Relaxed structures: amorphous Al52Zr41Ta7 oxide

A learned potential made each cell by melting and quenching, and DFT then relaxed it at 0 K.

A cell of the glass, with its volume free (Al19O66Ta3Zr15), relaxed in r2SCAN+rVV10:
103
Lattice="10.5818 0 0 0 10.5818 0 0 0 10.5818" pbc="T T T"
O 4.657 3.288 0.004
O 4.17 6.959 0.068
O 7.661 9.704 0.117
Al 10.483 6.58 0.236
Al 2.464 7.381 0.251
O 2.749 4.667 0.641
O 6.888 7.243 0.552
O 7.699 4.523 0.69
O 7.167 1.741 0.828
Al 9.206 3.56 0.94
O 9.795 8.15 0.929
O 10.369 4.893 1
O 2.417 9.079 0.984
O 2.921 1.067 1.149
O 5.214 9.008 1.072
O 0.37 0.219 1.393
Al 4.313 4.23 1.481
O 1.286 6.823 1.468
Al 5.215 7.324 1.601
Al 1.366 4.796 1.76
Ta 8.025 8.445 1.79
Ta 3.993 10.336 1.798
O 5.402 5.568 2.023
O 9.218 2.396 2.33
O 1.274 2.974 2.26
Al 7.132 5.138 2.335
Zr 0.7 8.819 2.339
O 8.468 6.312 2.455
O 8.164 10.219 2.624
Al 0.203 1.584 2.676
O 4.077 3.17 2.793
O 5.408 0.578 2.882
Zr 7.288 1.653 2.999
O 6.753 3.568 3.008
O 4.042 7.659 2.984
O 6.591 7.883 3.005
O 2.103 5.204 3.29
O 9.459 8.278 3.401
O 3.11 10.066 3.526
O 0.286 0.009 3.777
Zr 2.533 3.26 3.935
O 1.373 7.843 4.015
O 7.045 5.595 4.372
Zr 8.762 6.639 4.521
Zr 5.266 6.834 4.462
Al 3.043 8.491 4.457
O 0.446 2.358 4.55
O 10.314 5.346 4.613
Zr 9.019 9.91 4.622
Al 6.41 3.91 4.847
Al 1.552 6.071 4.761
Zr 4.759 0.507 4.91
O 7.559 0.568 4.965
O 5.811 2.232 4.996
O 3.088 1.597 5.131
O 8.255 3.081 5.052
O 4.804 4.833 5.069
Al 9.928 3.628 5.207
O 5.009 8.954 5.179
O 3.313 6.885 5.265
Zr 1.321 0.62 5.611
O 2.125 4.373 5.599
O 8.025 8.392 5.57
O 2.385 9.43 5.997
O 10.139 10.33 6.271
O 5.93 6.905 6.547
O 1.347 6.403 6.642
Zr 3.517 5.22 6.698
O 8.588 6.049 6.737
O 5.67 0.334 6.766
Zr 7.173 1.932 6.752
O 6.598 3.954 6.769
Zr 6.435 9.007 6.833
O 10.2 3.959 6.918
O 1.197 1.693 7.241
Al 6.958 5.605 7.202
Zr 1.992 8.204 7.661
O 10.471 8.15 7.726
O 8.976 1.899 7.771
Zr 10.352 5.923 7.837
Al 9.694 9.691 7.848
O 3.6 6.935 8.001
O 7.952 9.966 7.968
O 3.55 4.091 8.26
Ta 0.12 2.741 8.384
O 5.676 8.594 8.766
O 6.708 1.817 8.856
O 6.387 5.85 8.899
O 0.711 4.464 8.982
O 2.342 9.627 8.966
Al 4.977 6.988 9.062
O 10.277 0.104 9.224
O 9.176 6.258 9.592
O 1.25 7.031 9.574
Zr 8.362 0.923 9.742
O 1.769 2.249 9.657
Al 2.961 3.583 9.798
O 9.599 2.558 10.134
Al 7.581 5.923 10.2
Al 5.968 9.581 10.186
Zr 1.569 0.319 10.302
Al 5.756 1.983 10.336
O 4.969 0.428 10.428

A cell of the glass, with its volume free (Al18O62Ta2Zr15), relaxed in r2SCAN+rVV10:
97
Lattice="10.4665 0 0 0 10.4665 0 0 0 10.4665" pbc="T T T"
O 2.415 9.866 0.129
Al 4.167 2.263 0.225
O 3.044 7.261 0.214
Zr 8.501 7.56 0.341
Zr 1.082 6.958 0.375
O 10.342 0.733 0.65
O 10.273 8.595 0.843
O 5.075 8.489 0.972
Al 6.809 1.147 1.083
O 6.397 2.92 1.135
O 7.938 9.317 1.429
O 4.727 5.447 1.509
O 9.841 6.276 1.527
Ta 6.59 4.641 1.82
O 3.908 2.521 1.915
Zr 10.132 4.267 1.88
O 7.079 6.793 1.882
Zr 3.257 8.874 1.871
O 1.646 5.14 2.035
Zr 9.699 10.116 2.25
O 5.763 0.241 2.355
O 8.25 1.179 2.358
O 1.664 7.781 2.386
Zr 6.343 8.619 2.532
O 8.198 3.974 2.65
Zr 3.376 4.377 2.703
O 0.626 2.689 2.755
O 2.92 0.043 2.95
O 4.452 8.137 3.449
Zr 4.352 1.257 3.537
O 5.561 4.146 3.477
Zr 0.363 6.917 3.694
O 9.975 5.162 3.917
O 9.596 8.549 3.86
O 0.161 0.395 4.067
Zr 8.037 2.259 4.14
O 2.98 2.703 4.182
O 3.258 5.641 4.28
Ta 1.096 2.173 4.512
O 6.892 8.775 4.507
O 6.184 1.65 4.651
Al 4.396 6.936 4.681
O 6.08 6.341 5.007
O 8.312 0.494 5.24
O 9.759 2.558 5.236
Al 5.997 4.548 5.155
Al 9.594 9.735 5.254
O 7.619 3.922 5.371
O 1.19 3.958 5.42
O 4.402 0.156 5.514
O 1.008 6.94 5.585
Al 7.39 7.453 5.687
Zr 6.439 10.33 5.758
Zr 9.571 4.532 5.993
O 1.903 1.324 6.216
O 8.737 6.388 6.152
O 4.699 4.294 6.264
Zr 2.445 5.273 6.269
O 3.67 7.102 6.278
O 0.385 9.407 6.46
O 8.514 8.738 6.57
Al 3.56 0.891 6.869
O 6.254 8.116 6.935
Al 1.158 0.177 7.33
O 0.513 5.458 7.447
Zr 10.327 7.528 7.354
Al 4.861 7.241 7.512
O 6.678 0.057 7.783
O 4.577 1.907 7.821
O 2.8 4.076 7.831
Al 4.774 3.871 8.031
O 8.916 4.111 8.008
O 2.737 10.194 7.964
Al 7.399 8.892 8.187
O 5.051 5.762 8.423
O 6.451 3.189 8.557
O 0.31 0.799 8.72
Al 6.137 1.441 8.776
O 1.342 7.935 8.777
O 4.407 8.23 8.839
Al 10.151 4.903 9.023
O 8.879 9.234 9.132
Al 2.832 8.835 9.168
O 9.665 6.617 9.315
Al 7.786 3.884 9.425
Al 2.467 3.849 9.501
O 6.901 7.747 9.51
Al 9.278 0.39 9.659
O 7.783 1.271 9.935
O 4.189 3.83 9.882
O 1.197 4.929 9.983
Al 1.387 0.775 10.215
O 2.368 2.19 10.159
O 5.319 1.017 10.308
Zr 5.173 6.727 10.281
O 9.314 3.927 10.44
O 6.986 5.21 10.408

A cell of the glass, with its volume free (Al19O64Ta3Zr14), relaxed in r2SCAN+rVV10:
100
Lattice="10.5997 0 0 0 10.5997 0 0 0 10.5997" pbc="T T T"
O 5.357 2.301 0.008
O 5.859 5.03 0.145
Al 0.834 9.878 0.154
Al 3.704 2.776 0.497
O 3.073 6.117 0.476
Zr 9.379 6.525 0.491
O 10.407 8.613 0.918
Ta 10.156 2.095 0.968
O 2.431 9.267 0.996
O 3.571 1.086 1.077
O 8.33 2.743 1.059
Ta 3.778 7.831 1.128
Zr 5.599 0.475 1.163
O 1.021 0.715 1.324
O 7.441 9.864 1.645
O 3.006 3.778 1.718
Zr 1.566 5.096 1.763
Al 6.316 5.544 1.795
O 4.906 9.263 1.936
O 0.253 3.498 1.966
O 8.015 6.099 1.995
Al 2.498 0.168 2.202
O 5.196 6.875 2.213
O 10.413 6.554 2.403
O 2.325 7.228 2.528
Al 0.675 8.191 2.49
O 9.24 1.073 2.681
O 6.18 1.482 2.752
Zr 7.859 2.701 3.029
O 6.381 4.303 3.059
Al 8.873 7.053 3.394
Al 5.664 8.36 3.409
O 9.795 8.675 3.54
O 1.42 9.563 3.516
O 3.608 0.309 3.597
Zr 8.073 10.177 3.554
O 7.371 7.979 3.691
O 1.822 5.204 3.893
O 4.225 2.942 4.161
Al 2.971 6.696 4.216
O 4.153 8.123 4.307
O 6.157 9.865 4.552
O 7.627 1.34 4.676
O 8.671 3.595 4.685
Al 5.568 4.432 4.662
O 4.151 5.466 4.692
Zr 5.352 1.266 4.781
Ta 2.754 3.835 4.886
O 1.384 2.582 4.963
O 9.406 6.413 5.018
Al 10.582 9.464 4.974
Zr 2.936 9.59 5.028
O 1.975 7.546 5.409
Al 8.422 5.076 5.506
O 6.719 5.594 5.532
O 8.852 9.807 5.506
O 6.093 3.051 5.686
O 0.868 0.123 5.836
O 3.961 0.469 6.046
Al 0.729 1.928 6.432
Zr 7.961 2.493 6.5
O 0.073 8.551 6.626
O 3.207 4.008 6.687
Al 9.709 7.074 6.677
Zr 7.269 9.415 6.672
O 6.67 0.755 6.974
O 9.686 1.577 7.042
Al 6.458 6.557 7
O 8.846 4.47 7.1
O 8.033 7.38 7.068
Al 1.72 7.597 7.201
O 5.608 8.118 7.161
O 2.828 9.16 7.194
O 0.923 3.482 7.494
Al 3.285 0.333 7.695
O 0.374 6.36 7.688
O 1.726 1.225 7.872
Zr 10.481 10.323 7.889
O 4.028 1.968 8.119
Al 2.59 3.007 8.052
O 3.165 6.875 8.093
O 8.543 9.77 8.24
O 5.906 5.511 8.286
Al 4.22 8.478 8.274
O 7.104 2.99 8.47
Zr 10.343 4.539 8.719
Zr 5.797 1.438 8.775
O 4.499 10.186 8.752
O 1.065 9.298 9.097
Al 6.969 4.531 9.391
Zr 4.084 5.629 9.395
O 3.113 3.791 9.61
O 8.579 5.099 9.759
O 10.541 2.903 9.926
O 6.687 0.129 10.044
O 4.563 7.799 9.979
O 9.961 0.309 10.144
O 8.181 7.758 10.131
Zr 8.356 9.653 10.43
O 0.473 5.545 10.496

A cell of the glass, with its volume free (Al18O62Ta2Zr15), relaxed in r2SCAN+rVV10:
97
Lattice="10.365 0 0 0 10.365 0 0 0 10.365" pbc="T T T"
Zr 7.454 4.795 0.038
O 3.857 0.85 0.158
O 1.217 1.536 0.212
O 1.747 6.845 0.152
O 6.467 1.109 0.354
O 9.974 9.774 0.402
Zr 0.308 5.317 0.65
O 4.406 8.408 0.701
O 6.881 6.593 0.763
Al 5.026 2.293 0.925
O 3.671 5.626 0.958
O 9.806 7.36 1.056
O 7.427 9.212 1.223
O 6.299 3.677 1.389
Al 3.149 7.329 1.41
Zr 2.265 0.249 1.5
O 8.841 4.858 1.595
O 3.409 2.776 1.746
Zr 5.916 7.775 2.044
Al 6.741 0.295 2.135
Al 2.992 4.428 2.119
O 2.074 8.551 2.143
Zr 9.391 9.17 2.319
O 1.21 4.862 2.417
O 5.632 1.595 2.621
O 0.654 0.053 2.852
O 4.302 7.086 2.891
Al 8.38 5.707 3.054
O 8.242 0.334 3.24
Al 6.382 3.315 3.153
O 7.855 7.429 3.162
O 5.851 9.444 3.181
O 3.125 0.363 3.337
O 6.987 4.928 3.818
O 3.241 5.066 3.782
Al 4.277 1.546 4.017
O 4.903 3.227 4.129
O 10.08 8.525 4.076
Al 0.994 5.454 4.156
Ta 1.691 9.128 4.152
O 7.73 2.674 4.271
O 9.589 5.651 4.309
Al 3.501 6.815 4.449
O 1.727 7.075 4.394
O 3.588 8.596 4.77
Al 5.187 9.319 4.83
Ta 8.712 1.21 5.131
O 5.241 0.637 5.248
Zr 8.29 7.829 5.157
O 0.066 1.666 5.418
Zr 3.781 4.108 5.537
O 1.591 4.44 5.499
O 3.22 2.026 5.674
O 6.28 8.202 5.651
O 1.557 10.025 5.74
Zr 7.608 4.228 5.758
O 4.205 6.17 5.946
O 8.559 9.85 5.945
O 7.743 6.205 6.321
O 5.773 3.988 6.483
O 9.783 7.802 6.541
Al 4.271 0.896 6.775
Al 1.331 1.112 6.779
O 8.175 2.118 6.819
O 9.445 4.312 6.891
Al 1.319 4.228 7.181
O 4.537 9.513 7.276
Zr 5.307 7.291 7.394
Al 9.528 9.296 7.502
O 3.109 3.978 7.725
Zr 9.511 6.205 7.742
O 2.82 0.961 7.949
O 5.401 1.772 7.871
O 0.801 2.673 7.874
O 0.266 0.186 7.974
O 1.143 5.731 8.066
Al 9.335 3.11 8.235
Al 5.408 3.676 8.229
O 3.52 7.478 8.474
O 8.103 9.815 8.525
O 5.183 5.505 8.574
Zr 7.124 1.23 8.832
O 7.123 3.459 8.836
O 7.865 6.359 8.903
O 9.886 8.018 8.914
O 6.018 8.394 9.013
Zr 3.915 9.401 9.229
Zr 3.156 5.614 9.254
O 9.021 1.849 9.437
Zr 2.679 2.422 9.447
O 9.468 4.513 9.497
Al 10.332 0.718 9.654
O 4.516 3.29 9.78
Zr 7.858 8.162 9.837
O 2.028 9.383 10.011
O 1.809 4.188 10.156
Al 0.645 8.274 10.3

A cell of the glass, with its volume free (Al19O64Ta3Zr14), relaxed in r2SCAN+rVV10:
100
Lattice="10.5727 0 0 0 10.5727 0 0 0 10.5727" pbc="T T T"
Zr 5.66 8.982 0.054
O 0.914 6.977 0.19
O 3.606 8.984 0.409
O 3.079 1.909 0.513
Zr 1.045 2.018 0.497
O 7.695 9.816 0.525
O 6.138 4.789 0.578
O 1.049 4.038 0.794
Zr 7.048 1.156 0.903
O 9.063 1.999 0.953
Zr 7.803 6.039 1.053
O 1.083 9.286 1.418
O 5.569 2.368 1.524
O 6.417 7.5 1.474
O 9.301 6.886 2.029
O 3.929 4.262 2.131
O 2.817 6.969 2.147
Al 5.726 4.054 2.191
Zr 0.63 7.334 2.159
O 5.45 9.716 2.213
O 0.656 1.55 2.418
Zr 3.82 1.969 2.485
Zr 3.469 8.88 2.451
Al 9.316 1.606 2.713
O 2.821 0.203 2.763
O 7.363 4.718 2.796
Al 2.907 5.409 2.947
Al 0.971 10.367 2.948
Al 6.246 8.324 3.037
O 7.496 1.42 3.088
O 9.652 10.418 3.102
O 1.127 5.58 3.311
O 1.456 8.666 3.623
O 2.619 2.871 3.857
O 5.243 3.042 3.871
O 9.652 2.963 3.862
O 4.76 7.83 3.886
Al 8.497 4.34 4.147
O 7.628 8.348 4.083
Al 8.74 9.708 4.404
O 3.6 5.331 4.613
O 9.261 5.908 4.656
O 1.036 0.255 4.789
O 4.68 0.756 4.944
Zr 0.945 2.333 4.863
Al 0.477 5.771 4.923
Zr 6.549 1.75 4.988
Al 3.89 3.578 5.038
O 9.862 8.538 5.231
O 8.092 0.347 5.512
O 7.482 3.65 5.451
Al 8.477 7.315 5.554
Ta 1.188 8.932 5.617
O 3.145 9.085 5.64
O 0.445 4.239 5.706
O 1.478 7 5.738
Zr 4.074 7.031 5.701
O 6.034 6.303 6.008
O 2.675 3.049 6.305
O 5.077 3.595 6.431
Al 6.51 4.652 6.592
Ta 4.402 10.347 6.604
O 7.771 8.575 6.651
O 0.229 1.803 6.761
O 6.104 0.657 6.945
O 5.091 8.57 6.947
O 8.399 6.253 7.074
Al 7.527 10.228 7.191
O 1.045 9.68 7.306
O 3.791 5.694 7.453
Zr 0.303 3.669 7.613
Al 3.616 3.833 7.657
Zr 6.68 7.318 7.887
O 3.633 0.563 8.112
O 8.941 3.826 8.134
Zr 0.002 0.466 8.325
O 8.629 0.227 8.424
O 6.557 5.016 8.358
O 0.173 5.589 8.587
O 2.55 7.85 8.634
O 2.039 3.832 8.711
Al 8.915 5.615 8.699
O 6.837 9.208 8.809
Al 3.772 6.686 8.926
O 4.563 3.074 9.037
O 10.424 2.345 9.398
O 5.286 7.325 9.433
O 10.21 9.166 9.479
Al 4.104 1.447 9.632
Al 6.019 3.902 9.643
O 8.188 7.162 9.59
Al 8.477 9.12 9.639
O 1.45 0.424 9.794
O 7.168 2.55 9.889
Al 8.841 3.081 9.874
Ta 1.471 5.264 10.041
Zr 1.61 8.909 9.983
O 3.264 5.601 10.18
O 5.393 0.461 10.308
O 8.886 4.79 10.404

A cell of the glass, with its volume free (Al18O62Ta2Zr15), relaxed in r2SCAN+rVV10:
97
Lattice="10.3766 0 0 0 10.3766 0 0 0 10.3766" pbc="T T T"
Zr 9.449 1.2 0.024
O 6.485 8.155 0.312
O 4.417 0.752 0.352
Al 5.396 9.618 0.435
O 2.126 9.781 0.428
Al 1.672 2.687 0.811
O 7.864 2.081 0.993
Ta 7.347 4.031 1.437
O 2.485 6.856 1.377
O 5.308 3.162 1.479
O 9.882 10.146 1.484
O 0.09 2.322 1.649
Zr 4.843 6.942 1.644
Zr 0.829 8.584 1.557
O 4.244 8.871 1.583
Al 3.271 0.132 1.778
O 1.69 4.266 1.856
O 9.045 4.623 1.918
O 9.006 7.538 1.889
O 6.273 0.103 2.011
O 2.861 1.935 1.999
O 6.568 5.683 2.015
Al 7.254 1.442 2.56
Al 0.08 3.891 2.727
O 4.013 5.252 2.804
O 1.733 10.134 2.815
Ta 3.888 3.364 2.944
O 6.142 7.953 3.06
O 7.302 3.12 3.257
Zr 0.084 0.88 3.353
Zr 2.141 6.144 3.443
Zr 7.774 6.798 3.371
Al 5.592 9.595 3.425
O 8.459 0.66 3.527
O 1.187 7.9 3.483
O 3.98 10.257 3.578
O 0.439 5.202 3.927
O 3.599 7.588 4.115
Al 2.612 9.118 4.069
O 0.136 2.744 4.175
O 5.106 3.057 4.31
O 2.693 3.372 4.495
O 8.336 5.431 4.825
O 5.953 6.044 4.913
O 8.214 8.094 4.882
Al 8.322 9.884 4.909
O 10.146 10.028 4.939
O 6.481 10.222 4.858
Zr 6.766 4.118 5.262
O 2.449 5.713 5.534
O 2.172 9.852 5.621
Zr 0.91 4.159 5.671
Al 3.799 3.008 5.95
Zr 4.295 6.564 5.88
O 4.492 1.363 6.142
Al 6.226 0.912 6.305
O 7.278 2.371 6.26
O 4.871 4.327 6.546
Zr 8.457 6.802 6.53
O 4.4 8.723 6.494
Al 0.615 9.657 6.547
O 8.302 0.201 6.603
Al 3.573 10.295 6.586
O 9.811 3.336 6.81
O 10.249 5.687 6.924
O 2.245 3.015 6.957
O 9.886 8.275 6.971
Al 9.005 1.802 7.053
O 0.274 0.893 7.295
O 7.448 4.993 7.258
O 7.193 8.082 7.677
O 5.096 6.654 7.757
O 6.089 10.327 7.846
Al 5.402 8.433 7.936
O 1.656 8.862 8.018
Al 7.729 9.71 7.985
O 2.963 0.612 8.138
Al 1.622 1.768 8.066
Zr 0.663 7.091 8.327
Zr 9.213 4.41 8.555
Zr 5.763 4.867 8.565
O 2.47 6.3 8.586
O 8.742 2.264 8.786
O 8.881 6.537 8.844
O 5.354 3.012 8.923
Al 2.794 9.565 9.204
O 4.429 8.905 9.337
O 8.564 9.807 9.518
O 0.5 4.821 9.577
O 0.964 1.856 9.731
O 7.462 4.535 9.938
O 3.019 3.345 10.181
O 0.218 7.837 10.172
Al 4.568 2.449 10.335
Zr 2.517 5.367 10.287
O 4.636 5.691 10.335
Zr 8.455 7.853 10.348
